Relaxed structures: P-6m2 WC(10-10) on Fdd2 Y3Ge5(001)

6 cells of WC(10-10) on 1 of Y3Ge5(001), with [0001] along [100]; the film is strained by +1.4% and −0.7% in the plane and −0.2% along its normal. The learned potential PET-MAD placed the film on the substrate, for up to three pairs of terminations. DFT then relaxed up to 6 Å on each side of the interface, with the rest of the substrate held and the rest of the film rigid, and the same atoms of each slab alone.

The interface (30 C, 20 Ge, 30 W and 12 Y atoms), relaxed in r2SCAN+rVV10:
92
Lattice="5.7444 0 0 -2.8722 8.6555 0 0 0 38.4" pbc="T T F"
Ge 1.438 1.596 6.821
Ge 1.439 7.066 6.82
Y 4.266 1.355 7.843
Y -1.39 7.3 7.857
Y 1.438 4.33 8.059
Ge -1.435 4.328 8.721
Ge 1.263 1.289 9.25
Ge 1.608 7.368 9.251
Ge 2.96 2.829 10.304
Ge -0.089 5.826 10.303
Y -0.036 2.88 11.385
Y 2.907 5.777 11.382
Y 2.872 0.001 11.47
Ge 0 0 12.276
Ge 2.526 3.21 12.786
Ge 0.346 5.446 12.786
Ge 4.303 1.514 13.73
Ge -1.431 7.142 13.73
Y 1.391 1.353 14.836
Y 1.476 7.3 14.835
Y 4.304 4.327 14.912
Ge 1.432 4.327 15.078
Ge 4.104 1.28 16.244
Ge -1.242 7.375 16.247
Ge 0.208 2.992 16.976
Ge 2.651 5.66 16.977
Y 2.89 2.906 18.478
Y -0.051 5.729 18.478
Y 2.853 8.645 18.505
Ge -0.021 8.645 19.227
Ge -0.044 2.836 19.39
Ge 2.872 5.795 19.392
C 1.423 2.871 20.787
C 4.25 2.876 20.822
C -1.428 5.756 20.822
C 1.397 5.762 20.786
C -1.461 8.642 20.792
C 1.41 8.645 20.793
W -0.024 1.411 21.598
W 2.847 1.427 21.584
W -0.025 4.324 21.596
W 2.848 4.308 21.596
W -0.025 7.205 21.584
W 2.846 7.221 21.598
C 1.411 1.428 23.266
C 4.28 1.428 23.265
C 1.41 4.316 23.265
C 4.282 4.316 23.269
C -1.459 7.204 23.265
C 1.41 7.203 23.266
W -0.026 2.872 24.108
W 2.846 2.872 24.108
W -0.026 5.759 24.108
W 2.846 5.759 24.108
W -0.026 8.643 24.109
W 2.846 8.643 24.11
C 1.41 2.873 25.782
C 4.282 2.873 25.782
C -1.462 5.758 25.782
C 1.41 5.758 25.782
C -1.462 8.643 25.782
C 1.41 8.643 25.782
W -0.026 1.43 26.619
W 2.846 1.43 26.619
W -0.026 4.316 26.619
W 2.846 4.316 26.619
W -0.026 7.201 26.619
W 2.846 7.201 26.619
C 1.405 1.43 28.287
C 4.277 1.43 28.287
C 1.405 4.315 28.287
C 4.277 4.315 28.287
C -1.468 7.2 28.287
C 1.405 7.2 28.287
W -0.027 2.873 29.142
W 2.845 2.873 29.142
W -0.027 5.758 29.142
W 2.845 5.758 29.142
W -0.027 8.643 29.142
W 2.845 8.643 29.142
C 1.407 2.872 30.845
C 4.279 2.872 30.845
C -1.465 5.757 30.845
C 1.407 5.757 30.845
C -1.465 8.643 30.845
C 1.407 8.643 30.845
W -0.028 1.429 31.568
W 2.844 1.429 31.568
W -0.028 4.315 31.568
W 2.844 4.315 31.568
W -0.028 7.2 31.568
W 2.844 7.2 31.568

The strained slab of P-6m2 WC(10-10) alone (30 C and 30 W atoms), relaxed in r2SCAN+rVV10:
60
Lattice="5.7444 0 0 -2.8722 8.6555 0 0 0 24" pbc="T T F"
C 1.401 2.872 6.691
C 4.273 2.872 6.691
C -1.472 5.757 6.691
C 1.401 5.757 6.691
C -1.472 8.642 6.691
C 1.401 8.642 6.69
W -0.036 1.429 7.295
W 2.836 1.429 7.295
W -0.036 4.314 7.295
W 2.836 4.314 7.295
W -0.036 7.199 7.295
W 2.836 7.199 7.295
C 1.4 1.429 9.006
C 4.272 1.429 9.006
C 1.4 4.314 9.006
C 4.272 4.314 9.007
C -1.472 7.199 9.006
C 1.4 7.199 9.006
W -0.036 2.872 9.833
W 2.836 2.872 9.833
W -0.036 5.757 9.833
W 2.836 5.757 9.833
W -0.036 8.642 9.833
W 2.836 8.642 9.833
C 1.4 2.872 11.511
C 4.272 2.872 11.511
C -1.472 5.757 11.511
C 1.4 5.757 11.511
C -1.472 8.642 11.511
C 1.4 8.642 11.511
W -0.036 1.429 12.348
W 2.836 1.429 12.348
W -0.036 4.314 12.348
W 2.836 4.314 12.348
W -0.036 7.199 12.348
W 2.836 7.199 12.348
C 1.395 1.428 14.016
C 4.267 1.428 14.016
C 1.395 4.314 14.016
C 4.267 4.314 14.016
C -1.478 7.199 14.016
C 1.395 7.199 14.016
W -0.037 2.871 14.872
W 2.835 2.871 14.872
W -0.037 5.756 14.872
W 2.835 5.756 14.872
W -0.037 8.642 14.872
W 2.835 8.642 14.872
C 1.397 2.871 16.574
C 4.269 2.871 16.574
C -1.475 5.756 16.574
C 1.397 5.756 16.574
C -1.475 8.641 16.574
C 1.397 8.641 16.574
W -0.038 1.428 17.297
W 2.834 1.428 17.297
W -0.038 4.313 17.297
W 2.834 4.313 17.297
W -0.038 7.199 17.297
W 2.834 7.199 17.297
